Relaxed crystal structures

Sr2PdAl2 (C2/c), relaxed in r2SCAN:
{"group": "C2/c", "cell": {"a": 9.795, "b": 7.441, "c": 7.599, "beta": 101.52}, "sites": [["Sr", "8f", 0.1952, 0.0477, 0.2943], ["Pd", "4e", 0, 0.3913, 0.25], ["Al", "8f", 0.0299, 0.3207, 0.936]]}

Sr2Cu2In (Immm), relaxed in r2SCAN:
{"group": "Immm", "cell": {"a": 4.445, "b": 6.002, "c": 9.565}, "sites": [["Sr", "4i", 0, 0, 0.2988], ["Cu", "4g", 0, 0.2867, 0], ["In", "2b", 0, 0.5, 0.5]]}

BaSr2Au2 (P21/m), relaxed in r2SCAN:
{"group": "P2_1/m", "cell": {"a": 6.082, "b": 5.019, "c": 12.006, "beta": 99.01}, "sites": [["Ba", "2e", 0.0907, 0.25, 0.2858], ["Sr", "2e", 0.2556, 0.25, 0.9694], ["Sr", "2e", 0.3918, 0.25, 0.6186], ["Au", "2e", 0.7244, 0.25, 0.8657], ["Au", "2e", 0.8594, 0.25, 0.5191]]}

BaSr2Au2 (R-3), relaxed in r2SCAN:
{"group": "R-3", "cell": {"a": 9.769, "c": 18.965}, "sites": [["Ba", "3a", 0, 0, 0], ["Ba", "6c", 0, 0, 0.1994], ["Sr", "18f", 0.0801, 0.4083, 0.0751], ["Au", "18f", 0.3148, 0.274, 0.0944]]}

Sr2Pt2Cu (Immm), relaxed in r2SCAN:
{"group": "Immm", "cell": {"a": 4.407, "b": 5.618, "c": 9.175}, "sites": [["Sr", "4i", 0, 0, 0.3064], ["Pt", "4g", 0, 0.2487, 0], ["Cu", "2b", 0, 0.5, 0.5]]}

Sr2Ir2In (C2/c), relaxed in r2SCAN:
{"group": "C2/c", "cell": {"a": 10.394, "b": 6.047, "c": 8.11, "beta": 102.7}, "sites": [["Sr", "8f", 0.1469, 0.1411, 0.1434], ["Ir", "8f", 0.1458, 0.3447, 0.509], ["In", "4e", 0, 0.5986, 0.25]]}

Sr2LaN2 (R-3m), relaxed in r2SCAN:
{"group": "R-3m", "cell": {"a": 3.793, "c": 30.241}, "sites": [["Sr", "6c", 0, 0, 0.2377], ["La", "3a", 0, 0, 0], ["N", "6c", 0, 0, 0.3833]]}

Sr2Cu2In (Immm), relaxed in PBEsol:
{"group": "Immm", "cell": {"a": 4.388, "b": 5.932, "c": 9.437}, "sites": [["Sr", "4i", 0, 0, 0.2984], ["Cu", "4g", 0, 0.2863, 0], ["In", "2b", 0, 0.5, 0.5]]}
